Relaxed structures: Fm-3m NiSi2(111) on P42/mnm TiO2(100)

8 cells of NiSi2(111) on 7 of TiO2(100), with [21-3] along [02-1]; the film is strained by −0.5% and −4.6% in the plane and +2.2% along its normal. The learned potential PET-MAD placed the film on the substrate, for up to three pairs of terminations. DFT then relaxed up to 6 Å on each side of the interface, with the rest of the substrate held and the rest of the film rigid, and the same atoms of each slab alone.

The interface (32 Ni, 112 O, 64 Si and 56 Ti atoms), relaxed in r2SCAN+rVV10:
264
Lattice="2.9574 9.175 0 -8.8722 4.5875 0 0 0 44.8" pbc="T T F"
O -2.959 1.715 7.043
O -0.002 1.715 7.043
O -5.917 6.302 7.043
O -2.959 6.302 7.043
O -0.002 6.302 7.043
O -5.917 10.89 7.043
O -2.959 10.89 7.043
Ti -1.482 2.211 8.018
Ti -7.397 6.798 8.018
Ti -4.44 6.799 8.018
Ti -1.482 6.798 8.018
Ti 1.475 6.798 8.018
Ti -4.44 11.386 8.018
Ti -1.482 11.386 8.018
O -5.912 3.413 8.8
O -2.955 3.413 8.8
O 0.003 3.413 8.8
O -5.912 8 8.8
O -2.955 8 8.8
O 0.003 8 8.8
O -5.912 12.588 8.8
O -1.478 1.005 9.387
O -7.393 5.592 9.387
O -4.435 5.592 9.387
O -1.478 5.592 9.387
O 1.48 5.592 9.387
O -4.435 10.18 9.387
O -1.478 10.18 9.387
Ti -5.925 4.555 10.26
Ti -2.967 4.555 10.26
Ti -0.01 4.555 10.26
Ti -5.925 9.142 10.26
Ti -2.967 9.142 10.26
Ti -0.01 9.142 10.26
Ti 2.948 9.142 10.26
O -4.437 3.74 11.155
O -1.479 3.74 11.155
O -7.394 8.327 11.155
O -4.437 8.327 11.155
O -1.479 8.327 11.155
O 1.478 8.327 11.155
O -4.437 12.915 11.155
O 0 1.45 11.669
O -5.914 6.037 11.669
O -2.957 6.037 11.669
O 0 6.037 11.669
O -5.914 10.625 11.669
O -2.957 10.625 11.669
O 0 10.625 11.669
Ti -4.436 2.294 12.574
Ti -1.479 2.294 12.574
Ti -7.394 6.881 12.574
Ti -4.436 6.881 12.574
Ti -1.479 6.881 12.574
Ti 1.479 6.881 12.574
Ti -4.436 11.469 12.574
O -5.915 3.192 13.472
O -2.957 3.192 13.472
O 0 3.192 13.472
O -5.915 7.779 13.472
O -2.957 7.779 13.472
O 0 7.779 13.472
O -5.915 12.367 13.472
O -1.479 0.898 13.969
O -7.394 5.485 13.969
O -4.436 5.485 13.969
O -1.479 5.485 13.969
O 1.479 5.485 13.969
O -4.436 10.073 13.969
O -1.479 10.073 13.969
Ti 0 0 14.867
Ti -5.915 4.588 14.867
Ti -2.957 4.588 14.867
Ti 0 4.588 14.867
Ti -5.915 9.175 14.867
Ti -2.957 9.175 14.867
Ti 0 9.175 14.867
O -4.436 3.689 15.765
O -1.479 3.689 15.765
O -7.394 8.277 15.765
O -4.436 8.277 15.765
O -1.479 8.277 15.765
O 1.479 8.277 15.765
O -4.436 12.864 15.765
O 0 1.396 16.263
O -5.915 5.983 16.263
O -2.957 5.983 16.263
O 0 5.983 16.263
O -5.915 10.571 16.263
O -2.957 10.571 16.263
O 0 10.571 16.263
Ti -4.436 2.294 17.161
Ti -1.479 2.294 17.161
Ti -7.394 6.881 17.161
Ti -4.436 6.881 17.161
Ti -1.479 6.881 17.161
Ti 1.479 6.881 17.161
Ti -4.436 11.469 17.161
O -5.915 3.192 18.059
O -2.957 3.192 18.059
O 0 3.192 18.059
O -5.915 7.779 18.059
O -2.957 7.779 18.059
O 0 7.779 18.059
O -5.915 12.367 18.059
O -1.479 0.898 18.557
O -7.394 5.485 18.557
O -4.436 5.485 18.557
O -1.479 5.485 18.557
O 1.479 5.485 18.557
O -4.436 10.073 18.557
O -1.479 10.073 18.557
Ti 0 0 19.455
Ti -5.915 4.588 19.455
Ti -2.957 4.588 19.455
Ti 0 4.588 19.455
Ti -5.915 9.175 19.455
Ti -2.957 9.175 19.455
Ti 0 9.175 19.455
O -1.497 8.252 20.334
O 1.492 8.269 20.341
O -4.433 3.647 20.379
O -1.465 3.66 20.402
O -7.408 8.228 20.407
O -4.44 8.238 20.407
O -4.43 12.864 20.38
O 0.037 5.981 20.822
O -3.019 5.936 20.89
O -5.876 10.545 20.9
O 0.003 1.335 20.972
O -5.917 5.911 20.96
O -2.966 10.517 20.957
O 0.013 10.479 21.004
Ti -1.468 6.844 21.615
Ti -1.5 2.299 21.692
Ti -7.387 6.864 21.723
Ti 1.55 6.893 21.652
Ti -4.522 2.361 21.752
Ti -4.447 6.869 21.755
Ti -4.395 11.588 21.777
O -0.031 7.847 22.548
O -2.924 3.218 22.68
O -5.961 7.826 22.685
O -2.916 7.786 22.716
O -5.944 12.5 22.687
O -5.884 3.231 22.774
O 0.022 3.19 22.823
O -1.455 5.505 23.02
O 1.425 5.646 23.173
O -4.517 10.255 23.317
O -1.405 1.003 23.383
O -4.471 5.548 23.426
O -1.512 10.153 23.382
O -7.287 5.524 23.486
Ti 0.054 9.21 23.7
Ti -3.076 9.196 23.849
Ti -2.988 4.584 23.877
Ti -0.005 4.655 23.891
Ti -5.975 9.153 23.889
Ti -8.718 4.605 24.018
Ti -5.832 4.418 24.461
O -4.579 8.324 24.936
O -4.098 3.468 25.065
O 0.672 8.267 25.128
O -4.639 12.651 25.105
O -1.537 4.664 25.235
O -7.367 8.893 25.22
O -2.367 9.011 25.635
Si -3.762 8.466 26.412
Si -4.023 2.643 26.59
Si -5.561 5.84 26.715
Si -4.762 12.142 26.733
Si -0.323 1.767 26.798
Si -1.75 5.179 26.828
Si 0.488 8.063 26.772
Si -7.081 9.234 26.854
Ni -1.276 9.52 27.402
Ni -5.772 3.707 27.646
Ni -3.514 6.565 27.585
Ni -5.025 9.988 27.57
Ni -2.073 3.079 27.703
Ni 0.155 6.011 27.697
Ni -7.238 7.125 27.73
Ni 2.414 8.817 27.691
Si -1.548 7.372 28.32
Si 0.688 10.129 28.317
Si -3.023 10.741 28.312
Si -0.081 3.851 28.383
Si -3.768 4.452 28.352
Si -7.452 5.011 28.399
Si -5.243 7.856 28.401
Si -6.701 11.301 28.396
Si -1.348 9.434 29.754
Si -2.062 3.085 29.928
Si -5.746 3.668 29.89
Si 0.165 5.988 29.921
Si -3.505 6.55 29.864
Si 2.393 8.816 29.929
Si -4.995 9.994 29.853
Si -7.22 7.12 29.959
Ni -1.533 7.328 30.749
Ni 0.657 10.13 30.731
Ni -3.008 10.73 30.75
Ni -0.064 3.859 30.774
Ni -3.756 4.431 30.756
Ni -7.444 4.996 30.777
Ni -5.208 7.874 30.761
Ni -6.696 11.292 30.79
Si -0.295 1.727 31.54
Si -3.972 2.299 31.549
Si -1.759 5.194 31.544
Si -5.44 5.752 31.552
Si 0.469 8.029 31.567
Si -3.22 8.622 31.568
Si -6.92 9.18 31.559
Si -4.7 12.045 31.561
Si -0.036 3.842 33.078
Si -3.733 4.416 33.078
Si -7.429 4.989 33.078
Si -1.515 7.283 33.078
Si -5.211 7.857 33.078
Si 0.704 10.15 33.078
Si -2.993 10.724 33.078
Si -6.69 11.297 33.078
Ni -0.257 1.723 33.882
Ni -3.954 2.296 33.882
Ni -1.736 5.163 33.882
Ni -5.433 5.737 33.882
Ni 0.482 8.031 33.882
Ni -3.214 8.604 33.882
Ni -6.911 9.178 33.882
Ni -4.693 12.045 33.882
Si -1.959 3.043 34.725
Si -5.656 3.616 34.725
Si 0.259 5.91 34.725
Si -3.438 6.483 34.725
Si -7.135 7.057 34.725
Si 2.477 8.777 34.725
Si -1.22 9.351 34.725
Si -4.917 9.924 34.725
Si -0.27 1.728 36.251
Si -3.966 2.301 36.251
Si -1.748 5.169 36.251
Si -5.445 5.742 36.251
Si 0.47 8.036 36.251
Si -3.227 8.609 36.251
Si -6.924 9.183 36.251
Si -4.706 12.05 36.251
Ni -1.968 3.047 37.022
Ni -5.665 3.621 37.022
Ni 0.25 5.915 37.022
Ni -3.447 6.488 37.022
Ni -7.143 7.061 37.022
Ni 2.468 8.782 37.022
Ni -1.229 9.355 37.022
Ni -4.925 9.929 37.022
Si 0.03 3.792 37.823
Si -3.667 4.365 37.823
Si -7.364 4.939 37.823
Si -1.449 7.232 37.823
Si -5.146 7.806 37.823
Si 0.769 10.1 37.823
Si -2.928 10.673 37.823
Si -6.624 11.246 37.823

The strained slab of Fm-3m NiSi2(111) alone (32 Ni and 64 Si atoms), relaxed in r2SCAN+rVV10:
96
Lattice="2.9574 9.175 0 -8.8722 4.5875 0 0 0 24" pbc="T T F"
Si -0.364 1.786 6.54
Si -4.061 2.359 6.54
Si -1.843 5.226 6.54
Si -5.539 5.8 6.54
Si 0.376 8.094 6.54
Si -3.321 8.667 6.54
Si -7.018 9.241 6.54
Si -4.8 12.108 6.54
Ni -2.071 3.1 7.301
Ni -5.768 3.673 7.301
Ni 0.147 5.967 7.301
Ni -3.55 6.54 7.301
Ni -7.246 7.114 7.301
Ni 2.365 8.834 7.301
Ni -1.331 9.407 7.301
Ni -5.028 9.981 7.301
Si -0.076 3.844 8.059
Si -3.773 4.418 8.059
Si -7.47 4.991 8.059
Si 2.142 6.712 8.059
Si -1.555 7.285 8.059
Si -5.252 7.858 8.059
Si 0.663 10.152 8.059
Si -3.034 10.726 8.059
Si -2.062 3.1 9.585
Si -5.759 3.674 9.585
Si 0.156 5.967 9.585
Si -3.541 6.541 9.585
Si -7.238 7.114 9.585
Si 2.374 8.835 9.585
Si -1.323 9.408 9.585
Si -5.02 9.981 9.585
Ni -0.068 3.85 10.422
Ni -3.764 4.424 10.422
Ni -7.461 4.997 10.422
Ni 2.151 6.717 10.422
Ni -1.546 7.291 10.422
Ni -5.243 7.864 10.422
Ni 0.672 10.158 10.422
Ni -3.025 10.731 10.422
Si -0.288 1.73 11.245
Si -3.985 2.304 11.245
Si -1.767 5.171 11.245
Si -5.463 5.744 11.245
Si 0.452 8.038 11.245
Si -3.245 8.611 11.245
Si -6.942 9.185 11.245
Si -4.724 12.052 11.245
Si -0.059 3.848 12.756
Si -3.756 4.421 12.756
Si -7.453 4.995 12.756
Si 2.159 6.715 12.756
Si -1.538 7.289 12.756
Si -5.235 7.862 12.756
Si 0.68 10.156 12.756
Si -3.017 10.729 12.756
Ni -0.281 1.728 13.559
Ni -3.977 2.302 13.559
Ni -1.759 5.169 13.559
Ni -5.456 5.742 13.559
Ni 0.459 8.036 13.559
Ni -3.238 8.61 13.559
Ni -6.935 9.183 13.559
Ni -4.717 12.05 13.559
Si -1.983 3.048 14.402
Si -5.679 3.622 14.402
Si 0.235 5.915 14.402
Si -3.461 6.489 14.402
Si -7.158 7.062 14.402
Si 2.454 8.783 14.402
Si -1.243 9.356 14.402
Si -4.94 9.929 14.402
Si -0.293 1.734 15.928
Si -3.99 2.307 15.928
Si -1.772 5.174 15.928
Si -5.469 5.748 15.928
Si 0.446 8.041 15.928
Si -3.251 8.615 15.928
Si -6.947 9.188 15.928
Si -4.729 12.055 15.928
Ni -1.991 3.053 16.699
Ni -5.688 3.626 16.699
Ni 0.227 5.92 16.699
Ni -3.47 6.494 16.699
Ni -7.167 7.067 16.699
Ni 2.445 8.787 16.699
Ni -1.252 9.361 16.699
Ni -4.949 9.934 16.699
Si 0.006 3.797 17.5
Si -3.69 4.371 17.5
Si -7.387 4.944 17.5
Si -1.472 7.238 17.5
Si -5.169 7.811 17.5
Si 0.746 10.105 17.5
Si -2.951 10.678 17.5
Si -6.648 11.252 17.5
